Relaxed structures from a DFT study of the N vacancy at the threading mixed (a+c) dislocation in GaN (P63mc)

They can include metastable forms and reference structures, such as a clean host or a free molecule. Learned potentials proposed many of the starting structures, and made any amorphous part.

The defect in the dipole's cell (Ga336N335, charge +2, net moment 1 μB), relaxed in r2SCAN:
671
Lattice="19.2073 -19.3712 2.4399 18.9034 19.3712 -3.2153 0 0 10.3674" pbc="T T T"
N 21.716 9.22 -1.778
N 16.983 11.969 -1.844
N 20.183 11.982 -1.752
N 23.344 12.005 -1.798
N 15.532 14.802 -1.784
N 18.746 14.76 -1.651
N 21.928 14.768 -1.636
Ga 28.035 7.478 -1.534
Ga 13.706 10.112 -1.499
N 17.435 17.558 -1.45
Ga 15.308 7.267 -1.353
Ga 26.449 10.181 -1.386
N 20.617 17.537 -1.434
Ga 16.911 10.098 -1.251
Ga 15.379 12.913 -1.275
Ga 26.609 4.748 -1.156
Ga 24.907 7.445 -1.217
Ga 23.3 10.17 -1.185
Ga 24.94 12.927 -1.192
Ga 18.554 7.343 -1.129
Ga 21.756 7.397 -1.088
Ga 20.122 10.133 -1.142
Ga 18.591 12.892 -1.115
Ga 21.78 12.913 -1.088
Ga 17.174 15.682 -0.99
Ga 20.336 4.615 -0.91
Ga 23.5 4.67 -0.949
Ga 20.365 15.672 -0.936
Ga 28.608 2.138 -0.83
Ga 35.294 0.949 -0.662
Ga 32.105 1.181 -0.666
Ga 25.437 1.969 -0.706
Ga 19.062 18.443 -0.721
Ga 19.15 1.821 -0.618
Ga 22.303 1.876 -0.635
Ga 27.401 -0.673 -0.437
N 32.591 4.825 -0.428
Ga 21.087 -0.923 -0.29
Ga 24.259 -0.863 -0.326
N 7.071 4.638 -0.266
Ga 34.144 3.75 -0.155
Ga 12.859 0.535 -0.121
N 10.351 4.565 -0.09
Ga 9.875 0.841 0.037
Ga 3.547 0.92 0.049
Ga 6.717 0.914 0.044
N 8.861 7.388 -0.032
Ga 26.325 -3.59 0.072
N 29.518 4.847 0.22
N 10.531 10.185 0.155
N 31.538 -4.521 0.292
Ga 16.819 -3.796 0.315
Ga 5.429 3.695 0.27
Ga 8.642 3.662 0.346
N 12.121 7.303 0.257
Ga 28.094 -6.329 0.429
N 13.724 4.388 0.437
N 27.968 7.501 0.407
Ga 7.203 6.466 0.475
N 13.735 10.143 0.47
Ga 29.859 -3.627 0.603
Ga 11.923 3.568 0.575
Ga 31.183 4.217 0.612
N 15.334 7.261 0.618
N 26.403 10.203 0.558
N 12.219 -4.754 0.721
Ga 10.424 6.404 0.67
N 24.886 7.434 0.729
N 16.923 10.107 0.714
N 15.384 12.941 0.688
Ga 15.415 -6.582 0.824
N 26.582 4.71 0.787
N 18.568 7.323 0.833
N 20.117 10.135 0.814
N 23.277 10.178 0.764
N 18.577 12.912 0.844
N 24.895 12.959 0.757
N 10.653 -7.418 0.871
Ga 31.354 -6.414 0.854
N 30.318 -1.543 0.924
N 17.132 4.493 0.941
Ga 29.593 6.653 0.852
N 21.758 7.38 0.866
Ga 12.088 9.182 0.914
N 21.751 12.934 0.865
N 33.466 -1.714 0.965
N 20.364 4.58 1.049
N 23.52 4.632 1.002
Ga 13.677 6.276 1.049
Ga 28.015 9.302 1.041
N 17.128 15.712 0.97
N 20.321 15.704 1.02
N 28.707 2.027 1.133
Ga 13.718 12.015 1.135
N 7.555 -7.37 1.224
Ga 13.868 -4.043 1.172
Ga 15.291 9.151 1.222
N 19.015 18.485 1.234
Ga 12.289 -6.574 1.322
N 9.233 -4.653 1.262
Ga 33.179 -3.601 1.284
N 35.308 0.994 1.296
N 32.081 1.168 1.287
N 19.18 1.776 1.341
N 22.347 1.837 1.322
N 25.518 1.888 1.25
Ga 26.494 6.556 1.291
Ga 24.877 9.266 1.329
N 16.018 1.63 1.362
Ga 28.172 3.86 1.366
Ga 16.96 6.388 1.421
Ga 18.519 9.192 1.417
Ga 16.949 11.966 1.376
Ga 23.341 12.002 1.436
Ga 15.455 14.776 1.432
Ga 10.698 -9.224 1.48
N 6.163 -4.596 1.491
N 27.45 -0.851 1.538
Ga 23.368 6.492 1.509
Ga 21.719 9.231 1.454
Ga 20.164 11.977 1.475
N 11.204 -1.982 1.569
N 24.282 -0.918 1.628
Ga 15.605 3.503 1.599
Ga 20.193 6.45 1.552
Ga 18.705 14.741 1.572
Ga 21.901 14.752 1.594
N 8.054 -1.842 1.684
N 14.77 -1.372 1.707
N 17.922 -1.06 1.726
N 21.109 -0.965 1.666
Ga 35.101 -0.892 1.718
Ga 31.929 -0.77 1.723
Ga 25.129 3.75 1.665
Ga 9.168 -6.495 1.769
Ga 10.837 -3.822 1.845
N 4.887 -1.824 1.758
N 12.837 0.566 1.809
Ga 18.815 3.648 1.75
Ga 21.998 3.703 1.764
N 34.091 3.787 1.779
Ga 17.397 17.524 1.771
Ga 20.583 17.513 1.793
N 19.9 -3.749 2.027
N 23.072 -3.707 1.962
N 26.314 -3.669 2.034
N 3.575 0.945 2.004
N 6.746 0.943 1.999
N 9.893 0.883 1.991
Ga 23.985 0.961 2.036
Ga 27.194 1.051 1.951
N 23.055 -14.725 2.127
Ga 7.765 -3.702 2.13
Ga 17.682 0.827 2.11
Ga 20.82 0.911 2.079
Ga 30.462 1.912 2.089
Ga 33.776 1.914 2.072
N 19.879 -14.727 2.181
N 21.642 -6.483 2.202
N 24.843 -6.449 2.208
N 5.457 3.721 2.228
N 21.625 -11.979 2.272
N 24.825 -11.968 2.269
N 23.278 -9.218 2.279
N 16.788 -3.881 2.253
Ga 4.629 -3.684 2.252
Ga 14.662 0.575 2.256
N 8.676 3.697 2.309
N 16.756 -14.674 2.362
N 18.466 -11.974 2.419
N 20.098 -9.246 2.36
N 26.494 -9.202 2.357
N 18.49 -6.535 2.372
N 28.074 -6.438 2.39
Ga 19.578 -1.884 2.444
Ga 22.744 -1.835 2.388
Ga 25.913 -1.776 2.364
Ga 29.011 -1.809 2.351
Ga 12.886 -1.402 2.409
Ga 9.698 -1.003 2.388
N 31.037 3.788 2.427
N 7.229 6.488 2.435
Ga 19.579 -18.457 2.511
N 29.627 -3.76 2.486
Ga 16.41 -2.034 2.533
Ga 3.331 -0.921 2.487
Ga 6.508 -0.926 2.452
N 11.954 3.588 2.537
N 16.947 -9.249 2.606
N 10.46 6.424 2.637
Ga 21.458 -15.687 2.719
N 15.344 -11.92 2.723
Ga 21.52 -4.618 2.701
Ga 24.708 -4.57 2.697
Ga 11.56 1.69 2.721
Ga 2.019 1.844 2.726
Ga 8.372 1.817 2.733
Ga 5.194 1.852 2.714
Ga 18.317 -15.689 2.818
N 15.353 -6.555 2.763
N 31.368 -6.362 2.81
Ga 32.683 4.663 2.835
N 29.543 6.561 2.789
Ga 20.056 -12.924 2.933
Ga 23.216 -12.908 2.86
Ga 21.702 -10.152 2.944
Ga 24.877 -10.127 2.936
Ga 23.255 -7.363 2.866
Ga 26.451 -7.342 2.95
Ga 18.411 -4.682 2.859
Ga 27.948 -4.576 2.919
N 12.117 9.187 2.887
N 13.795 -9.229 2.993
Ga 20.104 -7.409 2.955
N 13.737 -3.784 2.994
Ga 7.086 4.614 2.956
N 13.734 6.287 3.027
N 27.973 9.264 2.981
Ga 18.557 -10.167 3.11
Ga 28.085 -10.125 3.079
Ga 10.35 4.526 3.121
N 13.722 12.05 3.107
Ga 16.932 -12.898 3.155
N 12.207 -11.878 3.174
Ga 16.984 -7.436 3.228
Ga 29.691 -7.308 3.222
N 33.101 -3.581 3.233
N 26.445 6.507 3.234
Ga 8.846 7.377 3.185
N 15.314 9.157 3.192
N 12.224 -6.517 3.263
Ga 15.337 -4.72 3.321
N 28.087 3.762 3.308
N 24.853 9.248 3.274
N 16.961 11.985 3.342
Ga 15.425 -10.131 3.429
N 10.64 -9.191 3.422
Ga 31.334 -4.47 3.45
N 16.982 6.37 3.386
N 18.53 9.19 3.378
N 21.713 9.221 3.406
Ga 10.493 10.186 3.367
N 20.175 11.986 3.432
N 23.34 12.005 3.386
N 15.464 14.83 3.401
N 15.54 3.513 3.539
Ga 29.663 4.789 3.49
N 20.181 6.426 3.508
N 23.336 6.46 3.459
Ga 12.078 7.287 3.466
N 18.724 14.766 3.533
N 21.921 14.769 3.548
Ga 13.848 -12.765 3.564
N 25.06 3.7 3.607
Ga 13.852 -7.437 3.657
N 9.111 -6.451 3.713
N 35.058 -0.84 3.672
N 31.978 -0.637 3.681
N 18.769 3.617 3.708
N 21.944 3.659 3.716
Ga 13.767 4.413 3.67
Ga 28.033 7.474 3.653
Ga 13.685 10.143 3.674
N 20.611 17.538 3.75
N 17.422 17.565 3.731
Ga 12.271 -10.087 3.847
N 10.747 -3.735 3.785
Ga 15.302 7.278 3.828
Ga 26.449 10.179 3.798
N 27.064 0.999 3.899
N 30.268 1.386 3.911
Ga 16.902 10.109 3.931
Ga 15.349 12.936 3.901
Ga 12.365 -4.723 3.965
N 20.753 0.86 4.032
N 23.899 0.905 3.988
N 33.797 2.051 4.021
Ga 26.603 4.741 4.031
Ga 24.906 7.443 3.967
Ga 20.118 10.135 4.041
Ga 23.299 10.17 3.998
Ga 24.938 12.926 3.992
Ga 10.714 -7.403 4.115
N 7.704 -3.652 4.077
N 17.624 0.785 4.059
Ga 18.551 7.347 4.054
Ga 21.755 7.397 4.095
Ga 18.58 12.897 4.068
Ga 21.776 12.913 4.095
N 4.577 -3.646 4.203
Ga 33.398 -1.762 4.157
N 14.62 0.546 4.189
Ga 17.089 4.55 4.153
Ga 23.498 4.664 4.233
Ga 17.145 15.691 4.184
Ga 20.355 15.674 4.246
N 22.67 -1.889 4.342
N 25.819 -1.835 4.32
N 28.902 -1.731 4.268
N 12.831 -1.331 4.345
N 9.647 -0.951 4.349
Ga 20.333 4.616 4.273
N 19.514 -1.94 4.398
N 3.281 -0.881 4.441
N 6.456 -0.881 4.408
Ga 28.558 2.109 4.363
N 19.6 -18.427 4.468
Ga 7.575 -7.37 4.466
Ga 9.255 -4.682 4.504
N 16.399 -2.115 4.484
Ga 35.307 0.949 4.524
Ga 32.188 1.194 4.52
Ga 22.296 1.875 4.547
Ga 25.437 1.94 4.46
Ga 19.058 18.447 4.462
Ga 30.256 -0.496 4.597
Ga 15.993 1.71 4.583
Ga 19.144 1.823 4.565
N 21.475 -15.663 4.673
N 21.461 -4.661 4.654
Ga 6.149 -4.613 4.727
N 24.66 -4.608 4.656
N 11.5 1.777 4.682
N 1.974 1.885 4.68
N 5.154 1.892 4.67
N 8.338 1.864 4.691
N 18.314 -15.66 4.768
N 23.228 -12.89 4.815
N 23.237 -7.38 4.822
N 18.328 -4.741 4.805
Ga 11.151 -2.067 4.799
Ga 27.312 -0.759 4.809
N 32.544 4.764 4.763
N 20.046 -12.908 4.884
N 21.689 -10.15 4.896
N 24.889 -10.117 4.895
N 20.057 -7.431 4.903
N 26.465 -7.335 4.918
N 27.912 -4.547 4.866
Ga 8.017 -1.877 4.911
Ga 14.749 -1.283 4.945
Ga 17.896 -0.997 4.948
Ga 21.065 -0.924 4.893
Ga 24.212 -0.876 4.857
N 7.071 4.643 4.919
N 28.112 -10.114 5.046
Ga 4.853 -1.848 4.987
Ga 34.142 3.749 5.038
N 16.89 -12.892 5.098
N 18.517 -10.172 5.056
Ga 12.857 0.537 5.063
N 10.35 4.569 5.094
Ga 18.054 -17.526 5.221
N 16.91 -7.471 5.171
N 29.715 -7.29 5.197
Ga 23.023 -3.674 5.189
Ga 9.874 0.842 5.221
Ga 3.548 0.92 5.232
Ga 6.717 0.915 5.227
N 8.862 7.4 5.153
N 15.215 -4.805 5.26
Ga 19.878 -3.712 5.26
Ga 26.215 -3.618 5.253
N 10.534 10.215 5.34
Ga 19.929 -14.765 5.414
Ga 23.089 -14.752 5.356
N 15.358 -10.166 5.371
Ga 21.636 -6.462 5.435
Ga 24.814 -6.423 5.434
N 31.296 -4.389 5.416
N 29.548 4.823 5.419
N 12.119 7.311 5.441
N 13.752 -12.866 5.504
Ga 21.653 -11.993 5.505
Ga 24.834 -11.975 5.496
Ga 23.28 -9.212 5.509
Ga 16.811 -3.798 5.499
Ga 29.464 -3.517 5.501
Ga 5.429 3.697 5.454
Ga 8.642 3.664 5.53
Ga 16.819 -14.747 5.593
Ga 20.121 -9.245 5.597
Ga 26.479 -9.187 5.584
N 13.774 -7.471 5.598
Ga 18.508 -6.513 5.613
Ga 28.03 -6.37 5.632
N 13.72 4.392 5.619
N 27.976 7.492 5.591
N 13.734 10.147 5.646
Ga 18.512 -12.003 5.657
Ga 7.205 6.472 5.659
N 26.406 10.2 5.741
N 12.209 -10.127 5.786
Ga 16.989 -9.272 5.85
Ga 11.921 3.571 5.759
N 15.332 7.263 5.8
N 12.216 -4.756 5.905
Ga 31.173 4.079 5.868
Ga 10.423 6.409 5.854
N 24.884 7.438 5.912
N 16.923 10.108 5.896
N 23.277 10.179 5.948
N 15.392 12.948 5.871
N 24.897 12.958 5.94
Ga 15.396 -11.982 5.971
Ga 15.41 -6.585 6.008
Ga 31.287 -6.302 5.98
N 26.579 4.721 5.97
Ga 29.604 6.635 6.037
N 18.566 7.324 6.016
N 21.754 7.384 6.048
N 20.116 10.136 5.997
N 18.581 12.914 6.027
N 21.753 12.935 6.048
N 10.652 -7.422 6.055
N 33.424 -1.675 6.128
N 17.129 4.494 6.123
Ga 12.086 9.19 6.097
N 17.155 15.722 6.146
Ga 13.851 -9.264 6.237
N 20.359 4.582 6.232
N 23.508 4.643 6.182
Ga 13.675 6.278 6.233
Ga 28.018 9.296 6.224
N 20.329 15.707 6.202
N 28.622 2.055 6.297
Ga 13.744 11.996 6.314
Ga 12.276 -11.921 6.416
N 7.554 -7.371 6.408
N 9.231 -4.654 6.446
Ga 13.865 -4.045 6.358
Ga 33.076 -3.561 6.42
N 32.218 1.346 6.449
N 25.466 1.918 6.417
Ga 15.294 9.148 6.404
N 19.019 18.488 6.417
Ga 12.287 -6.576 6.506
N 30.259 -0.447 6.502
N 35.322 1.017 6.488
N 16.014 1.63 6.545
N 19.171 1.777 6.524
N 22.328 1.843 6.504
Ga 26.494 6.563 6.475
Ga 24.877 9.268 6.512
Ga 28.176 3.879 6.554
Ga 16.959 6.388 6.604
Ga 18.52 9.191 6.601
Ga 21.718 9.233 6.637
Ga 16.957 11.963 6.559
Ga 23.342 12.003 6.62
Ga 15.516 14.777 6.615
Ga 10.698 -9.227 6.665
N 6.16 -4.596 6.675
N 27.297 -0.75 6.748
Ga 20.191 6.452 6.735
Ga 23.365 6.498 6.692
Ga 20.166 11.977 6.659
N 11.202 -1.982 6.753
N 24.236 -0.904 6.814
Ga 15.606 3.503 6.785
Ga 25.116 3.77 6.842
Ga 18.721 14.742 6.755
Ga 21.906 14.752 6.777
N 4.885 -1.825 6.942
N 8.053 -1.843 6.868
N 14.767 -1.374 6.891
N 17.914 -1.061 6.911
N 21.09 -0.963 6.851
Ga 35.098 -0.874 6.896
Ga 18.812 3.649 6.934
Ga 21.991 3.708 6.947
Ga 9.167 -6.496 6.953
Ga 10.836 -3.823 7.029
Ga 32.069 -0.592 6.989
N 12.836 0.566 6.993
N 34.125 3.851 6.974
Ga 17.406 17.53 6.957
Ga 20.586 17.515 6.977
N 23.05 -3.704 7.148
Ga 27.112 1.125 7.138
Ga 30.341 1.507 7.139
N 18.012 -17.473 7.175
N 19.89 -3.751 7.212
N 26.245 -3.634 7.213
N 3.577 0.945 7.188
N 6.746 0.943 7.182
N 9.892 0.882 7.174
Ga 23.96 0.971 7.218
N 23.056 -14.722 7.311
Ga 7.763 -3.703 7.314
Ga 17.677 0.826 7.294
Ga 20.809 0.912 7.264
Ga 33.819 1.998 7.293
N 19.878 -14.727 7.364
N 21.639 -6.485 7.387
N 24.841 -6.437 7.394
N 16.783 -3.884 7.438
Ga 4.625 -3.685 7.435
N 29.398 -3.309 7.418
Ga 14.66 0.574 7.439
N 5.459 3.722 7.412
N 16.747 -14.679 7.538
N 21.624 -11.978 7.456
N 24.829 -11.957 7.456
N 20.097 -9.249 7.544
N 23.279 -9.215 7.464
N 26.505 -9.168 7.548
Ga 28.959 -1.453 7.461
N 8.677 3.698 7.493
N 18.462 -11.978 7.602
N 18.486 -6.54 7.557
N 28.097 -6.327 7.603
Ga 19.569 -1.885 7.629
Ga 22.723 -1.833 7.574
Ga 25.867 -1.759 7.552
Ga 12.884 -1.402 7.593
Ga 9.697 -1.003 7.571
Ga 6.507 -0.927 7.635
N 7.231 6.491 7.619
Ga 19.583 -18.459 7.695
Ga 16.406 -2.036 7.718
Ga 3.329 -0.921 7.67
N 11.954 3.587 7.72
N 31.051 3.776 7.687
N 16.94 -9.259 7.791
N 10.461 6.423 7.821
Ga 21.458 -15.686 7.902
N 15.327 -11.941 7.91
N 15.351 -6.559 7.947
Ga 21.512 -4.62 7.886
Ga 24.694 -4.561 7.886
Ga 11.559 1.689 7.905
Ga 2.023 1.845 7.91
Ga 8.372 1.817 7.917
Ga 5.195 1.852 7.897
Ga 18.314 -15.688 8
Ga 23.219 -12.903 8.044
Ga 23.259 -7.36 8.05
N 31.38 -6.317 7.97
Ga 18.406 -4.685 8.043
Ga 32.67 4.697 8.008
N 29.543 6.575 7.972
Ga 20.055 -12.923 8.117
Ga 21.704 -10.15 8.128
Ga 24.886 -10.11 8.12
Ga 20.103 -7.412 8.138
Ga 26.472 -7.29 8.135
Ga 27.985 -4.401 8.068
Ga 7.087 4.616 8.139
N 12.126 9.18 8.07
N 13.792 -9.234 8.177
N 13.736 -3.787 8.18
N 13.737 6.282 8.211
N 27.973 9.269 8.164
Ga 16.928 -12.902 8.337
Ga 18.555 -10.17 8.293
Ga 28.09 -10.108 8.262
Ga 10.35 4.526 8.305
N 13.773 11.999 8.283
N 12.204 -11.884 8.354
Ga 16.981 -7.443 8.411
Ga 29.697 -7.27 8.402
N 12.224 -6.519 8.447
N 33.176 -3.55 8.397
N 26.445 6.514 8.418
Ga 8.847 7.378 8.368
N 15.329 9.139 8.374
Ga 15.335 -4.724 8.506
N 28.089 3.778 8.493
N 24.854 9.25 8.458
Ga 15.417 -10.145 8.612
N 10.642 -9.194 8.606
Ga 29.68 4.786 8.642
N 16.987 6.364 8.57
N 23.336 6.464 8.642
Ga 12.08 7.281 8.65
N 18.537 9.183 8.561
Ga 10.5 10.178 8.551
Ga 13.824 -12.806 8.743
Ga 31.611 -4.57 8.749
N 15.543 3.51 8.725
N 20.184 6.424 8.692
Ga 13.851 -7.442 8.841
N 25.059 3.715 8.789
N 9.112 -6.452 8.896
N 35.063 -0.836 8.851
N 32.001 -0.639 8.91
N 18.773 3.614 8.892
N 21.947 3.661 8.901
Ga 13.769 4.41 8.855
Ga 12.272 -10.096 9.031
N 10.748 -3.736 8.969
Ga 12.364 -4.726 9.149
N 27.068 1.083 9.097
N 30.255 1.335 9.078
N 17.63 0.785 9.244
N 20.763 0.861 9.217
N 23.916 0.915 9.176
Ga 10.715 -7.406 9.299
N 7.705 -3.653 9.261
N 33.76 2.047 9.251
Ga 17.093 4.546 9.339
N 4.581 -3.646 9.386
Ga 33.422 -1.756 9.38
N 14.623 0.545 9.373
N 22.712 -1.879 9.531
N 25.921 -1.8 9.514
N 12.834 -1.333 9.529
N 9.649 -0.952 9.533
Ga 7.577 -7.372 9.649
N 19.532 -1.937 9.584
N 3.283 -0.881 9.624
N 6.457 -0.882 9.592
Ga 30.116 -0.656 9.578
N 19.606 -18.425 9.652
Ga 9.255 -4.684 9.688
N 16.407 -2.113 9.669
N 21.488 -4.651 9.84
Ga 15.997 1.708 9.768
N 21.481 -15.661 9.856
Ga 6.151 -4.614 9.91
N 24.732 -4.576 9.852
N 11.502 1.775 9.866
N 1.972 1.885 9.864
N 5.154 1.89 9.853
N 8.339 1.862 9.875
N 18.325 -15.65 9.95
N 23.234 -12.884 9.999
N 23.258 -7.364 10.006
N 18.341 -4.736 9.989
Ga 11.153 -2.067 9.982
N 20.054 -12.902 10.067
N 21.698 -10.142 10.08
N 24.902 -10.101 10.078
N 20.069 -7.423 10.086
N 26.508 -7.29 10.099
N 28.141 -4.394 10.072
Ga 8.019 -1.878 10.094
Ga 14.754 -1.282 10.129
Ga 17.906 -0.997 10.132
N 18.526 -10.161 10.238
N 28.119 -10.11 10.228
Ga 4.854 -1.848 10.17
N 16.905 -12.868 10.281
Ga 18.066 -17.517 10.405
N 16.917 -7.464 10.354
N 29.759 -7.292 10.375
N 15.221 -4.802 10.444
Ga 19.893 -3.709 10.443
Ga 23.061 -3.666 10.373
Ga 23.093 -14.748 10.539
Ga 19.938 -14.759 10.598
N 15.365 -10.152 10.552
Ga 21.649 -6.455 10.618
Ga 24.84 -6.404 10.618
N 13.762 -12.833 10.681
Ga 21.659 -11.987 10.688
Ga 24.84 -11.966 10.678
Ga 23.291 -9.201 10.692
Ga 16.844 -14.716 10.784
Ga 18.524 -11.99 10.841
Ga 20.13 -9.237 10.78
Ga 26.496 -9.167 10.763
N 13.778 -7.466 10.781
Ga 18.516 -6.508 10.796
N 12.211 -10.119 10.971
Ga 16.995 -9.264 11.032
Ga 15.404 -11.967 11.148
Ga 13.855 -9.259 11.42
Ga 12.278 -11.914 11.598
N 18.004 -17.47 12.361
